Relaxed surfaces of La5RuS4 (I4/m)

Miller indices refer to the conventional cell with roughly a = 9.4 Å, c = 6.0 Å. A slab's termination, or an adsorbate's site, needn't be the most stable one. Unless it was free, the lattice is the bulk crystal's, which may come from another functional.

A (001) slab (15 La, 3 Ru and 12 S atoms), relaxed in RPBE:
30
Lattice="9.448 0 0 0 9.448 0 0 0 21.6368" pbc="T T F"
S 6.582 0.917 7.765
S 0.917 2.866 7.765
Ru 4.724 4.724 7.799
S 8.531 6.582 7.765
S 2.866 8.531 7.765
La 3.833 2.056 7.909
La 7.392 3.833 7.909
La 2.056 5.615 7.909
La 5.615 7.392 7.909
La 0 0 8.092
Ru 0 0 10.818
La 6.669 0.909 10.818
S 3.809 1.868 10.818
La 0.909 2.779 10.818
S 7.58 3.809 10.818
La 4.724 4.724 10.818
S 1.868 5.639 10.818
La 8.539 6.669 10.818
S 5.639 7.58 10.818
La 2.779 8.539 10.818
La 0 0 13.545
La 3.833 2.056 13.728
La 7.392 3.833 13.728
La 2.056 5.615 13.728
La 5.615 7.392 13.728
Ru 4.724 4.724 13.838
S 6.582 0.917 13.872
S 0.917 2.866 13.872
S 8.531 6.582 13.872
S 2.866 8.531 13.872

A (001) slab with N added as an adsorbate (15 La, 1 N, 3 Ru and 12 S atoms), relaxed in RPBE with the first 20 atoms held:
31
Lattice="9.448 0 0 0 9.448 0 0 0 21.6368" pbc="T T F"
S 6.582 0.917 6.515
S 0.917 2.866 6.515
Ru 4.724 4.724 6.549
S 8.531 6.582 6.515
S 2.866 8.531 6.515
La 3.833 2.056 6.659
La 7.392 3.833 6.659
La 2.056 5.615 6.659
La 5.615 7.392 6.659
La 0 0 6.842
Ru 0 0 9.568
La 6.669 0.909 9.568
S 3.809 1.868 9.568
La 0.909 2.779 9.568
S 7.58 3.809 9.568
La 4.724 4.724 9.568
S 1.868 5.639 9.568
La 8.539 6.669 9.568
S 5.639 7.58 9.568
La 2.779 8.539 9.568
La 9.419 9.439 12.307
La 3.742 1.967 12.516
La 7.404 3.869 12.532
La 1.964 5.572 12.522
La 5.642 7.406 12.534
S 6.553 0.877 12.621
S 0.696 2.805 12.594
S 8.562 6.628 12.618
Ru 5.32 5.037 12.746
S 2.802 8.483 12.654
N 3.568 4.116 12.984

A (001) slab (15 La, 3 Ru and 12 S atoms), relaxed in RPBE with the first 20 atoms held:
30
Lattice="9.448 0 0 0 9.448 0 0 0 21.6368" pbc="T T F"
S 6.582 0.917 6.515
S 0.917 2.866 6.515
Ru 4.724 4.724 6.549
S 8.531 6.582 6.515
S 2.866 8.531 6.515
La 3.833 2.056 6.659
La 7.392 3.833 6.659
La 2.056 5.615 6.659
La 5.615 7.392 6.659
La 0 0 6.842
Ru 0 0 9.568
La 6.669 0.909 9.568
S 3.809 1.868 9.568
La 0.909 2.779 9.568
S 7.58 3.809 9.568
La 4.724 4.724 9.568
S 1.868 5.639 9.568
La 8.539 6.669 9.568
S 5.639 7.58 9.568
La 2.779 8.539 9.568
La 9.426 0.013 12.304
La 3.77 1.907 12.429
La 1.927 5.639 12.429
La 7.293 3.882 12.543
La 5.599 7.284 12.538
S 6.538 0.88 12.607
S 0.914 2.864 12.636
S 8.548 6.603 12.628
S 2.819 8.5 12.639
Ru 5.008 4.854 12.673
